Relaxed structures: Pm-3m RuAl(100) on I-4 BPO4(100)

10 cells of RuAl(100) on 3 of BPO4(100), with [012] along [001]; the film is strained by −0.2% and −3.0% in the plane and +1.8% along its normal. The learned potential PET-MAD placed the film on the substrate, for up to three pairs of terminations. DFT then relaxed up to 6 Å on each side of the interface, with the rest of the substrate held and the rest of the film rigid, and the same atoms of each slab alone.

The interface (40 Al, 27 B, 108 O, 27 P and 40 Ru atoms), relaxed in r2SCAN+rVV10:
242
Lattice="0 6.6485 0 -12.9252 0 0 0 0 46.08" pbc="T T F"
O -10.154 2.576 7.082
O -5.845 2.576 7.082
O -1.537 2.576 7.082
O -11.999 0.884 7.687
O -7.691 0.884 7.687
O -3.383 0.884 7.687
P -10.765 1.774 8.117
P -6.456 1.774 8.117
P -2.148 1.774 8.117
B -12.838 0.277 8.576
B -8.53 0.277 8.576
B -4.221 0.277 8.576
O -9.812 0.647 8.778
O -5.503 0.647 8.778
O -1.195 0.647 8.778
O -12.335 5.855 9.305
O -8.027 5.855 9.305
O -3.719 5.855 9.305
O -11.369 2.471 9.384
O -7.061 2.471 9.384
O -2.752 2.471 9.384
O -9.739 4.144 9.794
O -5.431 4.144 9.794
O -1.123 4.144 9.794
B -10.776 3.299 10.389
B -6.468 3.299 10.389
B -2.16 3.299 10.389
P -8.637 4.974 10.431
P -4.329 4.974 10.431
P -0.021 4.974 10.431
O -11.812 4.141 11.016
O -7.503 4.141 11.016
O -3.195 4.141 11.016
O -10.15 2.506 11.463
O -5.842 2.506 11.463
O -1.534 2.506 11.463
O -9.239 5.829 11.547
O -4.93 5.829 11.547
O -0.622 5.829 11.547
O -11.888 0.816 11.962
O -7.58 0.816 11.962
O -3.272 0.816 11.962
B -8.617 0 12.59
B -4.309 0 12.59
B -0.001 0 12.59
P -10.771 1.666 12.58
P -6.462 1.666 12.58
P -2.154 1.666 12.58
O -9.658 0.819 13.207
O -5.35 0.819 13.207
O -1.041 0.819 13.207
O -12.306 5.829 13.629
O -7.997 5.829 13.629
O -3.689 5.829 13.629
O -11.39 2.505 13.7
O -7.082 2.505 13.7
O -2.773 2.505 13.7
O -9.729 4.143 14.123
O -5.421 4.143 14.123
O -1.113 4.143 14.123
B -10.771 3.324 14.742
B -6.463 3.324 14.742
B -2.154 3.324 14.742
P -8.617 4.986 14.742
P -4.308 4.986 14.742
P 0 4.986 14.742
O -11.812 4.143 15.361
O -7.504 4.143 15.361
O -3.196 4.143 15.361
O -10.152 2.505 15.783
O -5.843 2.505 15.783
O -1.535 2.505 15.783
O -9.236 5.829 15.855
O -4.928 5.829 15.855
O -0.619 5.829 15.855
O -11.884 0.819 16.277
O -7.575 0.819 16.277
O -3.267 0.819 16.277
B -8.617 0 16.896
B -4.308 0 16.896
B 0 0 16.896
P -10.771 1.662 16.896
P -6.463 1.662 16.896
P -2.154 1.662 16.896
O -9.658 0.819 17.515
O -5.35 0.819 17.515
O -1.041 0.819 17.515
O -12.306 5.829 17.938
O -7.997 5.829 17.938
O -3.689 5.829 17.938
O -11.39 2.505 18.009
O -7.082 2.505 18.009
O -2.773 2.505 18.009
O -9.729 4.143 18.431
O -5.421 4.143 18.431
O -1.113 4.143 18.431
B -10.771 3.324 19.05
B -6.463 3.324 19.05
B -2.154 3.324 19.05
P -8.617 4.986 19.05
P -4.308 4.986 19.05
P 0 4.986 19.05
O -11.812 4.143 19.67
O -7.504 4.143 19.67
O -3.196 4.143 19.67
O -10.152 2.505 20.092
O -5.843 2.505 20.092
O -1.535 2.505 20.092
O -9.236 5.829 20.163
O -4.928 5.829 20.163
O -0.619 5.829 20.163
O -11.884 0.819 20.585
O -7.575 0.819 20.585
O -3.267 0.819 20.585
B -8.617 0.001 21.207
B -4.312 0.004 21.209
B -0.003 0.007 21.2
P -10.773 1.667 21.21
P -6.466 1.67 21.211
P -2.16 1.668 21.206
O -9.657 0.819 21.831
O -5.351 0.821 21.829
O -1.042 0.824 21.829
O -12.302 5.841 22.246
O -11.4 2.521 22.311
O -7.085 2.53 22.312
O -2.799 2.527 22.298
O -7.998 5.841 22.266
O -3.692 5.854 22.275
O -1.125 4.159 22.717
O -9.738 4.165 22.791
O -5.422 4.174 22.796
P -12.917 4.967 23.338
B -10.782 3.311 23.388
B -6.453 3.307 23.394
B -2.15 3.311 23.354
P -8.591 4.978 23.385
P -4.282 4.991 23.395
O -11.827 4.133 23.986
O -7.493 4.129 24.004
O -3.169 4.142 23.994
O -1.512 2.447 24.307
O -5.847 2.446 24.367
O -10.194 2.473 24.386
O -9.171 5.836 24.542
O -0.61 5.812 24.486
O -4.87 5.843 24.561
O -11.685 0.551 24.935
O -3.08 0.646 24.979
O -7.36 0.607 25.062
B -0.041 0.19 25.224
B -8.641 0.219 25.314
B -4.34 0.246 25.31
P -10.783 1.696 25.599
P -6.443 1.778 25.645
P -2.095 1.752 25.569
O -0.87 0.901 26.045
O -9.51 0.937 26.082
O -5.169 0.977 26.134
O -2.691 2.651 26.548
O -11.498 2.46 26.619
O -7.09 2.686 26.589
Ru -4.681 0.9 28.69
Ru -11.51 1.196 28.682
Ru -2.305 2.513 28.701
Ru -8.425 2.579 28.695
Ru -12.178 3.725 28.667
Ru -6.175 3.905 28.686
Ru -9.675 5.053 28.731
Ru -3.147 5.328 28.739
Ru -7.46 6.191 28.766
Ru -0.944 6.506 28.75
Al -9.344 0.567 30.096
Al -4.14 3.129 30.125
Al -1.341 4.366 30.132
Al -11.798 5.761 30.119
Al -6.627 1.736 30.154
Al -0.295 1.889 30.225
Al -10.463 3.072 30.236
Al -5.344 5.745 30.232
Al -2.793 0.608 30.275
Al -7.933 4.352 30.362
Ru -11.231 1.106 31.645
Ru -3.357 5.125 31.612
Ru -7.344 6.439 31.64
Ru -0.841 6.436 31.632
Ru -4.741 1.117 31.678
Ru -8.581 2.399 31.695
Ru -2.162 2.517 31.702
Ru -12.42 3.805 31.677
Ru -5.975 3.768 31.687
Ru -9.884 5.141 31.66
Al -9.263 0.458 33.19
Al -2.776 0.467 33.175
Al -6.653 1.779 33.193
Al -0.206 1.797 33.172
Al -10.521 3.108 33.177
Al -4.071 3.13 33.195
Al -7.944 4.441 33.183
Al -1.463 4.462 33.191
Al -11.828 5.786 33.19
Al -5.354 5.774 33.16
Ru -11.178 1.126 34.675
Ru -4.715 1.126 34.675
Ru -8.593 2.455 34.675
Ru -2.13 2.455 34.675
Ru -12.47 3.785 34.675
Ru -6.008 3.785 34.675
Ru -9.885 5.115 34.675
Ru -3.423 5.115 34.675
Ru -7.3 6.444 34.675
Ru -0.838 6.444 34.675
Al -9.239 0.461 36.15
Al -2.777 0.461 36.15
Al -6.654 1.79 36.15
Al -0.192 1.79 36.15
Al -10.532 3.12 36.15
Al -4.069 3.12 36.15
Al -7.947 4.45 36.15
Al -1.484 4.45 36.15
Al -11.824 5.779 36.15
Al -5.362 5.779 36.15
Ru -11.179 1.125 37.705
Ru -4.716 1.125 37.705
Ru -8.594 2.454 37.705
Ru -2.131 2.454 37.705
Ru -12.471 3.784 37.705
Ru -6.008 3.784 37.705
Ru -9.886 5.114 37.705
Ru -3.423 5.114 37.705
Ru -7.301 6.444 37.705
Ru -0.838 6.444 37.705
Al -9.241 0.464 39.014
Al -2.778 0.464 39.014
Al -6.656 1.793 39.014
Al -0.193 1.793 39.014
Al -10.533 3.123 39.014
Al -4.071 3.123 39.014
Al -7.948 4.453 39.014
Al -1.486 4.453 39.014
Al -11.826 5.782 39.014
Al -5.363 5.782 39.014

The strained slab of Pm-3m RuAl(100) alone (40 Al and 40 Ru atoms), relaxed in r2SCAN+rVV10:
80
Lattice="0 6.6485 0 -12.9252 0 0 0 0 24" pbc="T T F"
Ru -8.5 2.669 6.845
Ru -12.545 3.5 6.843
Ru -6.231 3.835 6.847
Ru -3.297 5.382 6.846
Ru -7.408 6.196 6.846
Ru -11.481 1.127 6.863
Ru -4.442 1.074 6.858
Ru -2.1 2.259 6.909
Ru -9.679 5.05 6.852
Ru -0.893 6.619 6.915
Al -9.286 0.524 8.234
Al -6.619 1.703 8.228
Al -4.092 3.204 8.219
Al -11.812 5.663 8.228
Al -10.536 3.096 8.341
Al -1.476 4.425 8.308
Al -5.356 5.772 8.333
Al -2.756 0.456 8.526
Al -0.231 1.791 8.521
Al -7.953 4.431 8.507
Ru -11.176 1.078 9.796
Ru -4.735 1.144 9.8
Ru -8.586 2.413 9.801
Ru -2.175 2.48 9.845
Ru -5.989 3.749 9.801
Ru -12.47 3.782 9.825
Ru -9.908 5.124 9.806
Ru -3.424 5.092 9.814
Ru -0.805 6.398 9.838
Ru -7.315 6.455 9.797
Al -9.242 0.446 11.33
Al -2.784 0.445 11.328
Al -6.66 1.779 11.332
Al -0.195 1.779 11.329
Al -10.526 3.099 11.31
Al -4.087 3.114 11.348
Al -7.949 4.436 11.316
Al -1.487 4.438 11.342
Al -11.816 5.762 11.348
Al -5.372 5.771 11.308
Ru -11.182 1.112 12.82
Ru -4.719 1.112 12.82
Ru -8.597 2.442 12.82
Ru -2.134 2.442 12.82
Ru -12.475 3.772 12.82
Ru -6.012 3.772 12.82
Ru -9.889 5.101 12.82
Ru -3.427 5.101 12.82
Ru -7.304 6.431 12.82
Ru -0.842 6.431 12.82
Al -9.243 0.447 14.295
Al -2.781 0.447 14.295
Al -6.659 1.777 14.295
Al -0.196 1.777 14.295
Al -10.536 3.107 14.295
Al -4.073 3.107 14.295
Al -7.951 4.436 14.295
Al -1.488 4.436 14.295
Al -11.829 5.766 14.295
Al -5.366 5.766 14.295
Ru -11.183 1.111 15.85
Ru -4.72 1.111 15.85
Ru -8.598 2.441 15.85
Ru -2.135 2.441 15.85
Ru -12.475 3.771 15.85
Ru -6.013 3.771 15.85
Ru -9.89 5.101 15.85
Ru -3.428 5.101 15.85
Ru -7.305 6.43 15.85
Ru -0.843 6.43 15.85
Al -9.245 0.45 17.159
Al -2.782 0.45 17.159
Al -6.66 1.78 17.159
Al -0.197 1.78 17.159
Al -10.537 3.11 17.159
Al -4.075 3.11 17.159
Al -7.952 4.439 17.159
Al -1.49 4.439 17.159
Al -11.83 5.769 17.159
Al -5.367 5.769 17.159

The interface (40 Al, 27 B, 108 O, 27 P and 40 Ru atoms), relaxed in r2SCAN+rVV10:
242
Lattice="0 6.6485 0 -12.9252 0 0 0 0 44.8" pbc="T T F"
O -10.154 2.576 6.563
O -5.845 2.576 6.563
O -1.537 2.576 6.563
O -11.999 0.884 7.168
O -7.691 0.884 7.168
O -3.383 0.884 7.168
P -10.765 1.774 7.598
P -6.456 1.774 7.598
P -2.148 1.774 7.598
B -12.838 0.277 8.057
B -8.53 0.277 8.057
B -4.221 0.277 8.057
O -9.812 0.647 8.259
O -5.503 0.647 8.259
O -1.195 0.647 8.259
O -12.335 5.855 8.786
O -8.027 5.855 8.786
O -3.719 5.855 8.786
O -11.369 2.471 8.865
O -7.061 2.471 8.865
O -2.752 2.471 8.865
O -9.739 4.144 9.275
O -5.431 4.144 9.275
O -1.123 4.144 9.275
B -10.776 3.299 9.87
B -6.468 3.299 9.87
B -2.16 3.299 9.87
P -8.637 4.974 9.912
P -4.329 4.974 9.912
P -0.021 4.974 9.912
O -11.812 4.141 10.497
O -7.503 4.141 10.497
O -3.195 4.141 10.497
O -10.15 2.506 10.944
O -5.842 2.506 10.944
O -1.534 2.506 10.944
O -9.239 5.829 11.028
O -4.93 5.829 11.028
O -0.622 5.829 11.028
O -11.888 0.816 11.443
O -7.58 0.816 11.443
O -3.272 0.816 11.443
B -8.617 0 12.071
B -4.309 0 12.071
B -0.001 0 12.071
P -10.771 1.666 12.061
P -6.462 1.666 12.061
P -2.154 1.666 12.061
O -9.658 0.819 12.688
O -5.35 0.819 12.688
O -1.041 0.819 12.688
O -12.306 5.829 13.11
O -7.997 5.829 13.11
O -3.689 5.829 13.11
O -11.39 2.505 13.181
O -7.082 2.505 13.181
O -2.773 2.505 13.181
O -9.729 4.143 13.604
O -5.421 4.143 13.604
O -1.113 4.143 13.604
B -10.771 3.324 14.223
B -6.463 3.324 14.223
B -2.154 3.324 14.223
P -8.617 4.986 14.223
P -4.308 4.986 14.223
P 0 4.986 14.223
O -11.812 4.143 14.842
O -7.504 4.143 14.842
O -3.196 4.143 14.842
O -10.152 2.505 15.264
O -5.843 2.505 15.264
O -1.535 2.505 15.264
O -9.236 5.829 15.336
O -4.928 5.829 15.336
O -0.619 5.829 15.336
O -11.884 0.819 15.758
O -7.575 0.819 15.758
O -3.267 0.819 15.758
B -8.617 0 16.377
B -4.308 0 16.377
B 0 0 16.377
P -10.771 1.662 16.377
P -6.463 1.662 16.377
P -2.154 1.662 16.377
O -9.658 0.819 16.996
O -5.35 0.819 16.996
O -1.041 0.819 16.996
O -12.306 5.829 17.419
O -7.997 5.829 17.419
O -3.689 5.829 17.419
O -11.39 2.505 17.49
O -7.082 2.505 17.49
O -2.773 2.505 17.49
O -9.729 4.143 17.912
O -5.421 4.143 17.912
O -1.113 4.143 17.912
B -10.771 3.324 18.531
B -6.463 3.324 18.531
B -2.154 3.324 18.531
P -8.617 4.986 18.531
P -4.308 4.986 18.531
P 0 4.986 18.531
O -11.812 4.143 19.151
O -7.504 4.143 19.151
O -3.196 4.143 19.151
O -10.152 2.505 19.573
O -5.843 2.505 19.573
O -1.535 2.505 19.573
O -9.236 5.829 19.644
O -4.928 5.829 19.644
O -0.619 5.829 19.644
O -11.884 0.819 20.066
O -7.575 0.819 20.066
O -3.267 0.819 20.066
B -8.617 0.007 20.667
B -4.301 0.009 20.669
P -10.774 1.66 20.683
P -6.461 1.654 20.674
P -2.155 1.681 20.708
B -0.013 6.637 20.727
O -9.651 0.815 21.308
O -5.346 0.818 21.307
O -1.046 0.824 21.315
O -7.963 5.832 21.688
O -3.675 5.842 21.709
O -11.407 2.516 21.779
O -7.113 2.502 21.765
O -2.738 2.535 21.834
O -12.365 5.857 21.841
O -5.417 4.12 22.076
O -9.683 4.106 22.158
O -1.103 4.165 22.491
B -10.741 3.294 22.812
B -6.428 3.311 22.755
P -8.563 4.935 22.761
P -4.331 4.951 22.755
B -2.184 3.311 22.993
P -12.87 5.007 23.039
O -7.442 4.138 23.408
O -11.691 4.13 23.482
O -3.275 4.159 23.48
O -5.771 2.493 23.749
O -10.1 2.429 23.78
O -9.177 5.785 23.913
O -5.068 5.774 23.852
O -1.763 2.483 24.075
O -7.49 0.794 24.18
O -0.343 5.734 24.336
O -3.288 0.565 24.404
B -8.674 0.247 24.55
B -4.55 0.16 24.602
O -11.81 0.811 24.569
P -6.499 1.802 24.922
P -10.672 1.749 25.044
P -2.544 1.764 25.217
B -12.432 6.425 25.356
O -9.464 0.841 25.478
O -5.446 0.778 25.453
O -3.592 2.567 25.925
O -7.101 2.698 25.914
O -1.514 1.091 26.072
O -11.01 2.677 26.136
Al -12.066 6.197 27.689
Al -4.181 2.312 27.895
Al -6.899 3.513 27.914
Al -1.625 0.948 27.956
Al -10.781 2.355 28.003
Al -8.181 0.928 28.141
Al -0.406 3.594 28.13
Al -9.474 4.94 28.067
Al -2.937 4.935 28.087
Al -5.544 6.26 28.052
Ru -4.931 4.239 29.248
Ru -10.166 0.286 29.288
Ru -3.601 0.306 29.277
Ru -12.657 1.567 29.324
Ru -6.179 1.609 29.295
Ru -8.809 2.94 29.337
Ru -7.495 5.56 29.287
Ru -1.004 5.622 29.331
Ru -2.33 2.924 29.38
Ru -11.397 4.305 29.368
Al -8.156 0.922 30.861
Al -1.681 0.932 30.884
Al -10.74 2.277 30.882
Al -4.279 2.269 30.869
Al -6.85 3.59 30.859
Al -0.388 3.591 30.901
Al -2.987 4.943 30.862
Al -9.436 4.952 30.88
Al -12.031 6.263 30.907
Al -5.553 6.252 30.853
Ru -10.084 0.28 32.395
Ru -3.629 0.274 32.386
Ru -12.674 1.606 32.406
Ru -6.214 1.6 32.385
Ru -8.79 2.934 32.39
Ru -2.34 2.935 32.399
Ru -11.374 4.263 32.403
Ru -4.918 4.263 32.38
Ru -7.494 5.591 32.378
Ru -1.046 5.589 32.399
Al -8.149 0.939 33.876
Al -1.687 0.939 33.876
Al -10.734 2.269 33.876
Al -4.271 2.269 33.876
Al -6.857 3.598 33.876
Al -0.394 3.598 33.876
Al -9.442 4.928 33.876
Al -2.979 4.928 33.876
Al -12.027 6.258 33.876
Al -5.564 6.258 33.876
Ru -10.086 0.275 35.384
Ru -3.624 0.275 35.384
Ru -12.671 1.604 35.384
Ru -6.209 1.604 35.384
Ru -8.794 2.934 35.384
Ru -2.331 2.934 35.384
Ru -11.379 4.264 35.384
Ru -4.916 4.264 35.384
Ru -7.501 5.594 35.384
Ru -1.039 5.594 35.384
Al -8.147 0.94 36.875
Al -1.684 0.94 36.875
Al -10.732 2.269 36.875
Al -4.269 2.269 36.875
Al -6.854 3.599 36.875
Al -0.392 3.599 36.875
Al -9.439 4.928 36.875
Al -2.977 4.928 36.875
Al -12.024 6.258 36.875
Al -5.562 6.258 36.875
Ru -10.085 0.276 38.309
Ru -3.622 0.276 38.309
Ru -12.67 1.605 38.309
Ru -6.207 1.605 38.309
Ru -8.792 2.935 38.309
Ru -2.33 2.935 38.309
Ru -11.377 4.265 38.309
Ru -4.915 4.265 38.309
Ru -7.5 5.595 38.309
Ru -1.037 5.595 38.309

The strained slab of Pm-3m RuAl(100) alone (40 Al and 40 Ru atoms), relaxed in r2SCAN+rVV10:
80
Lattice="0 6.6485 0 -12.9252 0 0 0 0 24" pbc="T T F"
Al -8.152 0.883 6.878
Al -1.69 0.883 6.878
Al -10.737 2.213 6.878
Al -4.275 2.213 6.878
Al -6.86 3.543 6.878
Al -0.397 3.543 6.878
Al -9.445 4.872 6.878
Al -2.982 4.872 6.878
Al -12.03 6.202 6.878
Al -5.567 6.202 6.878
Ru -10.091 0.218 8.142
Ru -3.628 0.218 8.142
Ru -12.676 1.548 8.142
Ru -6.214 1.548 8.142
Ru -8.799 2.878 8.142
Ru -2.336 2.878 8.142
Ru -11.384 4.207 8.142
Ru -4.921 4.207 8.142
Ru -7.506 5.537 8.142
Ru -1.044 5.537 8.142
Al -8.152 0.883 9.706
Al -1.69 0.883 9.706
Al -10.737 2.213 9.706
Al -4.275 2.213 9.706
Al -6.86 3.543 9.706
Al -0.397 3.543 9.706
Al -9.445 4.872 9.706
Al -2.982 4.872 9.706
Al -12.03 6.202 9.706
Al -5.567 6.202 9.706
Ru -10.091 0.218 11.214
Ru -3.629 0.218 11.214
Ru -12.676 1.548 11.214
Ru -6.214 1.548 11.214
Ru -8.799 2.878 11.214
Ru -2.336 2.878 11.214
Ru -11.384 4.207 11.214
Ru -4.921 4.207 11.214
Ru -7.506 5.537 11.214
Ru -1.044 5.537 11.214
Al -8.153 0.883 12.701
Al -1.69 0.883 12.701
Al -10.738 2.213 12.701
Al -4.275 2.213 12.701
Al -6.86 3.543 12.701
Al -0.398 3.543 12.701
Al -9.445 4.872 12.701
Al -2.982 4.872 12.701
Al -12.03 6.202 12.701
Al -5.568 6.202 12.701
Ru -10.09 0.219 14.209
Ru -3.627 0.219 14.209
Ru -12.675 1.549 14.209
Ru -6.212 1.549 14.209
Ru -8.797 2.878 14.209
Ru -2.335 2.878 14.209
Ru -11.382 4.208 14.209
Ru -4.92 4.208 14.209
Ru -7.505 5.538 14.209
Ru -1.042 5.538 14.209
Al -8.15 0.884 15.7
Al -1.688 0.884 15.7
Al -10.735 2.213 15.7
Al -4.273 2.213 15.7
Al -6.858 3.543 15.7
Al -0.395 3.543 15.7
Al -9.443 4.873 15.7
Al -2.98 4.873 15.7
Al -12.028 6.202 15.7
Al -5.565 6.202 15.7
Ru -10.088 0.22 17.133
Ru -3.626 0.22 17.133
Ru -12.673 1.55 17.133
Ru -6.211 1.55 17.133
Ru -8.796 2.879 17.133
Ru -2.333 2.879 17.133
Ru -11.381 4.209 17.133
Ru -4.918 4.209 17.133
Ru -7.503 5.539 17.133
Ru -1.041 5.539 17.133
